Relaxed structures: P21/c La2SiO5(100) on I4/mcm Ba3SiO5(001)

1 cell of La2SiO5(100) on 1 of Ba3SiO5(001), with [001] along [100]; the film is strained by +3.4% and −3.3% in the plane and +0.2% along its normal. The learned potential PET-MAD placed the film on the substrate, for up to three pairs of terminations. DFT then relaxed up to 6 Å on each side of the interface, with the rest of the substrate held and the rest of the film rigid, and the same atoms of each slab alone.

The strained slab of P21/c La2SiO5(100) alone (24 La, 60 O and 12 Si atoms), relaxed in r2SCAN+rVV10:
96
Lattice="7.2517 0 0 0 7.2517 0 0 0 38.4" pbc="T T F"
O 0.665 0.211 7.045
O 4.286 0.582 7.06
O 1.971 2.697 7.125
La 4.357 2.909 7.141
La 0.738 5.137 7.138
O 5.602 5.354 7.156
Si 0.832 1.667 7.71
O 6.738 2.66 7.725
O 3.112 5.379 7.732
Si 4.451 6.379 7.727
O 1.052 1.389 9.352
O 4.317 3.055 9.387
O 0.711 4.994 9.385
O 4.656 6.657 9.371
La 6.686 3.122 10.207
La 3.053 4.923 10.226
La 6.978 6.805 10.538
La 3.353 1.25 10.556
O 5.669 1.334 11.397
O 1.776 3.188 11.443
O 5.447 4.848 11.42
O 2.035 6.717 11.418
O 3.261 1.768 12.999
Si 1.972 2.796 13.023
Si 5.624 5.234 13.002
O 6.828 6.361 12.986
O 0.748 1.876 13.598
O 4.318 6.04 13.563
La 5.507 1.138 13.814
La 1.865 6.883 13.823
O 5.912 3.969 13.95
O 2.127 4.079 13.983
O 3.68 0.326 15.608
O 7.148 0.432 15.638
La 0.299 3.264 15.776
La 3.942 4.777 15.77
O 5.06 2.531 15.994
O 1.492 5.614 16.031
Si 3.835 1.61 16.567
O 2.548 2.639 16.592
O 6.23 5.296 16.607
Si 0.185 6.42 16.589
O 4.051 1.244 18.154
O 0.15 3.108 18.19
O 3.776 4.926 18.172
O 0.358 6.796 18.177
La 2.459 3.103 19.049
La 6.083 4.917 19.072
La 2.792 6.737 19.33
La 6.412 1.301 19.352
O 1.465 1.295 20.208
O 4.819 3.16 20.245
O 1.26 4.862 20.222
O 5.094 6.732 20.229
O 6.324 1.768 21.807
Si 5.036 2.796 21.832
Si 1.436 5.234 21.811
O 2.64 6.361 21.794
O 3.811 1.876 22.406
O 0.129 6.04 22.371
La 1.319 1.138 22.623
La 4.928 6.883 22.631
O 1.724 3.969 22.759
O 5.191 4.079 22.792
O 6.743 0.326 24.416
O 2.96 0.432 24.446
La 3.362 3.264 24.585
La 7.006 4.777 24.578
O 0.872 2.531 24.802
O 4.556 5.614 24.839
Si 6.899 1.61 25.376
O 5.612 2.639 25.4
O 2.042 5.296 25.416
Si 3.248 6.42 25.398
O 7.093 1.211 26.948
O 3.2 3.072 26.991
O 6.837 4.936 26.973
O 3.423 6.814 26.973
La 5.513 3.164 27.848
La 1.889 4.84 27.866
La 2.185 1.283 28.181
La 5.818 6.731 28.16
O 4.566 1.354 29.026
O 0.567 3.007 29.031
O 4.216 5.007 29.013
O 0.919 6.658 29.027
O 2.14 1.745 30.65
O 5.762 6.281 30.648
Si 0.794 2.729 30.673
Si 4.426 5.286 30.658
O 3.271 6.303 31.223
La 4.518 1.49 31.273
O 6.907 1.706 31.256
O 4.6 3.829 31.31
O 0.967 4.185 31.327
La 0.882 6.524 31.277
